Relaxed structures: P63/mmc Cr2AlC(0001) on I-42m Cu2CdSiTe4(110)

15 cells of Cr2AlC(0001) on 2 of Cu2CdSiTe4(110), with [4-510] along [1-11]; the film is strained by +1.0% and −2.6% in the plane and +0.3% along its normal. The learned potential PET-MAD placed the film on the substrate, for up to three pairs of terminations. DFT then relaxed up to 6 Å on each side of the interface, with the rest of the substrate held and the rest of the film rigid, and the same atoms of each slab alone.

The strained slab of P63/mmc Cr2AlC(0001) alone (30 Al, 30 C and 60 Cr atoms), relaxed in r2SCAN+rVV10:
120
Lattice="7.3118 0 0 2.9308 13.9519 0 0 0 24" pbc="T T F"
Cr 3.861 0.496 6.707
Cr 6.493 1.426 6.707
Cr 1.814 2.357 6.707
Cr 4.447 3.287 6.707
Cr 7.079 4.217 6.707
Cr 2.4 5.147 6.707
Cr 5.033 6.077 6.707
Cr 7.666 7.007 6.707
Cr 2.987 7.937 6.707
Cr 5.619 8.867 6.707
Cr 8.252 9.797 6.707
Cr 3.573 10.728 6.707
Cr 6.205 11.658 6.707
Cr 8.838 12.588 6.707
Cr 4.159 13.518 6.707
C 2.293 0.805 7.72
C 4.925 1.735 7.72
C 7.558 2.665 7.72
C 2.879 3.595 7.72
C 5.511 4.526 7.72
C 8.144 5.456 7.72
C 3.465 6.386 7.72
C 6.098 7.316 7.72
C 8.73 8.246 7.72
C 4.051 9.176 7.72
C 6.684 10.106 7.72
C 9.316 11.036 7.72
C 4.637 11.966 7.72
C 7.27 12.897 7.72
C 9.903 13.827 7.72
Cr 5.408 0.188 8.819
Cr 0.729 1.118 8.819
Cr 3.362 2.048 8.819
Cr 5.994 2.978 8.819
Cr 1.315 3.908 8.819
Cr 3.948 4.838 8.819
Cr 6.58 5.768 8.819
Cr 1.901 6.698 8.819
Cr 4.534 7.629 8.819
Cr 7.167 8.559 8.819
Cr 2.487 9.489 8.819
Cr 5.12 10.419 8.819
Cr 7.753 11.349 8.819
Cr 3.074 12.279 8.819
Cr 5.706 13.209 8.819
Al 3.824 0.49 10.913
Al 6.457 1.42 10.913
Al 1.778 2.35 10.913
Al 4.411 3.28 10.913
Al 7.043 4.21 10.913
Al 2.364 5.14 10.913
Al 4.997 6.07 10.913
Al 7.629 7 10.913
Al 2.95 7.931 10.913
Al 5.583 8.861 10.913
Al 8.216 9.791 10.913
Al 3.536 10.721 10.913
Al 6.169 11.651 10.913
Al 8.802 12.581 10.913
Al 4.123 13.511 10.913
Cr 5.407 0.183 13.002
Cr 0.727 1.113 13.002
Cr 3.36 2.043 13.002
Cr 5.993 2.973 13.002
Cr 1.314 3.903 13.002
Cr 3.946 4.833 13.002
Cr 6.579 5.763 13.002
Cr 1.9 6.694 13.002
Cr 4.532 7.624 13.002
Cr 7.165 8.554 13.002
Cr 2.486 9.484 13.002
Cr 5.119 10.414 13.002
Cr 7.751 11.344 13.002
Cr 3.072 12.274 13.002
Cr 5.705 13.204 13.002
C 2.295 0.805 14.092
C 4.928 1.735 14.092
C 7.56 2.665 14.092
C 2.881 3.596 14.092
C 5.514 4.526 14.092
C 8.146 5.456 14.092
C 3.467 6.386 14.092
C 6.1 7.316 14.092
C 8.732 8.246 14.092
C 4.053 9.176 14.092
C 6.686 10.106 14.092
C 9.319 11.037 14.092
C 4.639 11.967 14.092
C 7.272 12.897 14.092
C 9.905 13.827 14.092
Cr 3.862 0.495 15.158
Cr 6.495 1.425 15.158
Cr 1.815 2.355 15.158
Cr 4.448 3.285 15.158
Cr 7.081 4.216 15.158
Cr 2.402 5.146 15.158
Cr 5.034 6.076 15.158
Cr 7.667 7.006 15.158
Cr 2.988 7.936 15.158
Cr 5.62 8.866 15.158
Cr 8.253 9.796 15.158
Cr 3.574 10.726 15.158
Cr 6.207 11.657 15.158
Cr 8.839 12.587 15.158
Cr 4.16 13.517 15.158
Al 5.431 0.185 17.334
Al 0.752 1.115 17.334
Al 3.384 2.045 17.334
Al 6.017 2.975 17.334
Al 1.338 3.906 17.334
Al 3.97 4.836 17.334
Al 6.603 5.766 17.334
Al 1.924 6.696 17.334
Al 4.557 7.626 17.334
Al 7.189 8.556 17.334
Al 2.51 9.486 17.334
Al 5.143 10.416 17.334
Al 7.776 11.347 17.334
Al 3.096 12.277 17.334
Al 5.729 13.207 17.334

The interface (30 Al, 30 C, 12 Cd, 60 Cr, 24 Cu, 12 Si and 48 Te atoms), relaxed in r2SCAN+rVV10:
216
Lattice="7.3118 0 0 2.9308 13.9519 0 0 0 51.84" pbc="T T F"
Te 6.522 0.989 6.575
Te 4.332 7.965 6.575
Cu 4.304 0.522 7.39
Cu 2.113 7.498 7.39
Te 5.471 4.468 8.517
Te 3.28 11.444 8.517
Si 7.299 0.007 8.689
Si 5.109 6.983 8.689
Te 2.47 0.711 8.971
Te 7.591 7.687 8.971
Cd 3.101 3.408 9.392
Cd 8.223 10.384 9.392
Te 6.119 0.952 10.774
Cu 6.066 3.551 10.844
Te 3.928 7.928 10.774
Cu 3.876 10.527 10.844
Cu 1.588 6.955 11.056
Cu 6.71 13.931 11.056
Te 1.244 4.426 11.194
Te 6.366 11.402 11.194
Cd 0 0 13.152
Te 2.667 0.945 13.152
Si 2.561 3.488 13.152
Te 5.019 4.148 13.152
Cd 5.121 6.976 13.152
Te 7.789 7.921 13.152
Si 7.682 10.464 13.152
Te 2.829 11.124 13.152
Te 1.278 4.43 15.139
Te 6.399 11.405 15.139
Cu 3.656 0 15.315
Cu 6.216 3.488 15.315
Cu 1.465 6.976 15.315
Cu 4.026 10.464 15.315
Te 6.029 0.942 15.492
Te 3.839 7.918 15.492
Si 0 0 17.479
Te 2.458 0.66 17.479
Cd 2.561 3.488 17.479
Te 5.228 4.433 17.479
Si 5.121 6.976 17.479
Te 7.58 7.636 17.479
Cd 7.682 10.464 17.479
Te 3.037 11.409 17.479
Te 6.029 0.942 19.466
Te 3.839 7.918 19.466
Cu 3.656 0 19.642
Cu 6.216 3.488 19.642
Cu 1.465 6.976 19.642
Cu 4.026 10.464 19.642
Te 1.278 4.429 19.819
Te 6.399 11.405 19.819
Cd 0 0 21.806
Te 2.667 0.945 21.806
Si 2.561 3.488 21.806
Te 5.019 4.148 21.806
Cd 5.121 6.976 21.806
Te 7.789 7.921 21.806
Si 7.682 10.464 21.806
Te 2.829 11.124 21.806
Te 1.278 4.429 23.793
Te 6.399 11.405 23.793
Cu 3.656 0 23.969
Cu 6.216 3.488 23.969
Cu 1.465 6.976 23.969
Cu 4.026 10.464 23.969
Te 6.029 0.942 24.146
Te 3.839 7.918 24.146
Si 0 0 26.133
Te 2.458 0.66 26.133
Cd 2.561 3.488 26.133
Te 5.228 4.433 26.133
Si 5.121 6.976 26.133
Te 7.58 7.636 26.133
Cd 7.682 10.464 26.133
Te 3.037 11.409 26.133
Te 5.994 0.946 28.094
Te 3.797 7.9 28.118
Cu 6.338 3.482 28.252
Cu 4.039 10.44 28.287
Cu 3.568 0.003 28.366
Cu 8.67 7.019 28.386
Te 6.387 11.389 28.419
Te 1.399 4.428 28.471
Cd 5.545 6.817 29.99
Cd 3.328 13.84 30.018
Si 2.745 3.42 30.405
Te 2.731 11.139 30.395
Te 5.251 4.085 30.507
Si 7.549 10.499 30.518
Te 2.878 0.898 30.668
Te 7.942 7.958 30.657
Te 1.671 4.759 32.367
Te 5.804 11.531 32.492
Cu 6.42 4.259 32.846
Cu 3.131 10.837 32.891
Al 1.587 0.843 34.721
Al 4.22 1.688 34.7
Al 6.814 2.625 34.717
Al 2.201 3.553 34.745
Al 4.904 4.529 34.722
Al 5.407 7.341 34.652
Al 8.014 8.243 34.725
Al 3.337 9.169 34.727
Al 8.742 11.039 34.724
Al 9.224 13.835 34.67
Al 7.374 5.518 34.801
Al 2.753 6.455 34.752
Al 6.011 10.07 34.767
Al 3.941 12.018 34.831
Al 6.591 12.92 34.778
Cr 3.165 0.514 36.813
Cr 5.799 1.436 36.8
Cr 1.129 2.377 36.786
Cr 3.776 3.301 36.757
Cr 6.39 4.235 36.836
Cr 1.708 5.173 36.761
Cr 4.352 6.11 36.767
Cr 6.963 7.043 36.822
Cr 2.293 7.971 36.809
Cr 4.933 8.887 36.795
Cr 7.582 9.824 36.785
Cr 5.521 11.674 36.8
Cr 8.16 12.605 36.783
Cr 3.463 13.559 36.808
Cr 2.888 10.751 36.851
C 3.281 4.858 37.838
C 4.737 0.199 37.877
C 7.368 1.142 37.883
C 2.693 2.072 37.865
C 5.325 2.992 37.878
C 7.965 3.927 37.87
C 5.907 5.787 37.886
C 8.543 6.718 37.87
C 3.863 7.644 37.872
C 6.497 8.588 37.881
C 9.132 9.511 37.898
C 4.46 10.435 37.89
C 7.09 11.369 37.868
C 9.719 12.303 37.892
C 5.036 13.228 37.881
Cr 4.255 1.759 38.95
Cr 2.219 3.622 38.935
Cr 4.833 4.545 38.947
Cr 2.796 6.395 38.939
Cr 1.627 0.832 38.957
Cr 6.894 2.681 38.96
Cr 7.486 5.476 38.956
Cr 5.424 7.333 38.956
Cr 8.063 8.268 38.958
Cr 3.391 9.186 38.967
Cr 6.024 10.127 38.955
Cr 8.644 11.061 38.964
Cr 3.979 11.994 38.965
Cr 6.606 12.913 38.956
Cr 9.23 13.846 38.958
Al 3.21 0.518 41.037
Al 5.842 1.448 41.037
Al 1.163 2.379 41.037
Al 3.796 3.309 41.037
Al 6.428 4.239 41.037
Al 1.749 5.169 41.037
Al 4.382 6.099 41.037
Al 7.015 7.029 41.037
Al 2.336 7.959 41.037
Al 4.968 8.889 41.037
Al 7.601 9.82 41.037
Al 2.922 10.75 41.037
Al 5.554 11.68 41.037
Al 8.187 12.61 41.037
Al 3.508 13.54 41.037
Cr 1.64 0.831 43.142
Cr 4.272 1.761 43.142
Cr 6.905 2.691 43.142
Cr 2.226 3.621 43.142
Cr 4.858 4.551 43.142
Cr 7.491 5.481 43.142
Cr 2.812 6.412 43.142
Cr 5.445 7.342 43.142
Cr 8.077 8.272 43.142
Cr 3.398 9.202 43.142
Cr 6.031 10.132 43.142
Cr 8.663 11.062 43.142
Cr 3.984 11.992 43.142
Cr 6.617 12.922 43.142
Cr 9.25 13.853 43.142
C 4.749 0.209 44.245
C 7.382 1.139 44.245
C 2.703 2.07 44.245
C 5.335 3 44.245
C 7.968 3.93 44.245
C 3.289 4.86 44.245
C 5.921 5.79 44.245
C 8.554 6.72 44.245
C 3.875 7.65 44.245
C 6.508 8.58 44.245
C 9.14 9.511 44.245
C 4.461 10.441 44.245
C 7.094 11.371 44.245
C 9.726 12.301 44.245
C 5.047 13.231 44.245
Cr 3.181 0.517 45.274
Cr 5.814 1.447 45.274
Cr 1.135 2.377 45.274
Cr 3.767 3.307 45.274
Cr 6.4 4.237 45.274
Cr 1.721 5.168 45.274
Cr 4.354 6.098 45.274
Cr 6.986 7.028 45.274
Cr 2.307 7.958 45.274
Cr 4.94 8.888 45.274
Cr 7.572 9.818 45.274
Cr 2.893 10.748 45.274
Cr 5.526 11.678 45.274
Cr 8.159 12.608 45.274
Cr 3.479 13.539 45.274

The strained slab of P63/mmc Cr2AlC(0001) alone (30 Al, 30 C and 60 Cr atoms), relaxed in r2SCAN+rVV10:
120
Lattice="7.3118 0 0 2.9308 13.9519 0 0 0 24" pbc="T T F"
Al 1.635 0.796 6.785
Al 4.271 1.724 6.78
Al 6.902 2.655 6.782
Al 2.221 3.587 6.785
Al 4.857 4.514 6.78
Al 7.488 5.446 6.782
Al 2.807 6.377 6.785
Al 5.444 7.305 6.78
Al 8.074 8.236 6.782
Al 3.393 9.168 6.785
Al 6.03 10.095 6.78
Al 8.66 11.027 6.782
Al 3.979 11.958 6.785
Al 6.616 12.885 6.78
Al 9.246 13.817 6.782
Cr 3.192 0.488 8.861
Cr 5.826 1.419 8.862
Cr 1.146 2.349 8.864
Cr 3.779 3.279 8.861
Cr 6.412 4.209 8.862
Cr 1.732 5.14 8.864
Cr 4.365 6.069 8.861
Cr 6.999 7 8.862
Cr 2.319 7.93 8.864
Cr 4.951 8.86 8.861
Cr 7.585 9.79 8.862
Cr 2.905 10.72 8.864
Cr 5.537 11.65 8.861
Cr 8.171 12.58 8.862
Cr 3.491 13.511 8.864
C 4.76 0.176 9.941
C 7.393 1.107 9.943
C 2.714 2.037 9.941
C 5.346 2.967 9.941
C 7.979 3.897 9.943
C 3.3 4.827 9.941
C 5.932 5.757 9.941
C 8.565 6.687 9.943
C 3.886 7.617 9.941
C 6.518 8.547 9.941
C 9.151 9.478 9.943
C 4.473 10.408 9.941
C 7.105 11.338 9.941
C 9.737 12.268 9.943
C 5.059 13.198 9.941
Cr 1.648 0.793 11.02
Cr 4.28 1.724 11.019
Cr 6.912 2.654 11.021
Cr 2.234 3.584 11.02
Cr 4.866 4.514 11.019
Cr 7.498 5.444 11.021
Cr 2.82 6.374 11.02
Cr 5.452 7.304 11.019
Cr 8.084 8.235 11.021
Cr 3.406 9.164 11.02
Cr 6.038 10.095 11.019
Cr 8.671 11.025 11.021
Cr 3.992 11.955 11.02
Cr 6.624 12.885 11.019
Cr 9.257 13.815 11.021
Al 3.228 0.489 13.102
Al 5.861 1.419 13.102
Al 1.182 2.349 13.102
Al 3.814 3.279 13.102
Al 6.447 4.209 13.102
Al 1.768 5.139 13.102
Al 4.401 6.07 13.102
Al 7.033 7 13.102
Al 2.354 7.93 13.102
Al 4.987 8.86 13.102
Al 7.619 9.79 13.102
Al 2.94 10.72 13.102
Al 5.573 11.65 13.102
Al 8.206 12.58 13.102
Al 3.526 13.511 13.102
Cr 1.658 0.801 15.207
Cr 4.291 1.731 15.207
Cr 6.923 2.662 15.207
Cr 2.244 3.592 15.207
Cr 4.877 4.522 15.207
Cr 7.51 5.452 15.207
Cr 2.83 6.382 15.207
Cr 5.463 7.312 15.207
Cr 8.096 8.242 15.207
Cr 3.417 9.172 15.207
Cr 6.049 10.103 15.207
Cr 8.682 11.033 15.207
Cr 4.003 11.963 15.207
Cr 6.635 12.893 15.207
Cr 9.268 13.823 15.207
C 4.768 0.18 16.31
C 7.4 1.11 16.31
C 2.721 2.04 16.31
C 5.354 2.97 16.31
C 7.986 3.9 16.31
C 3.307 4.83 16.31
C 5.94 5.76 16.31
C 8.572 6.691 16.31
C 3.893 7.621 16.31
C 6.526 8.551 16.31
C 9.159 9.481 16.31
C 4.479 10.411 16.31
C 7.112 11.341 16.31
C 9.745 12.271 16.31
C 5.066 13.201 16.31
Cr 3.2 0.487 17.339
Cr 5.832 1.417 17.339
Cr 1.153 2.348 17.339
Cr 3.786 3.278 17.339
Cr 6.418 4.208 17.339
Cr 1.739 5.138 17.339
Cr 4.372 6.068 17.339
Cr 7.005 6.998 17.339
Cr 2.325 7.928 17.339
Cr 4.958 8.858 17.339
Cr 7.591 9.789 17.339
Cr 2.912 10.719 17.339
Cr 5.544 11.649 17.339
Cr 8.177 12.579 17.339
Cr 3.498 13.509 17.339
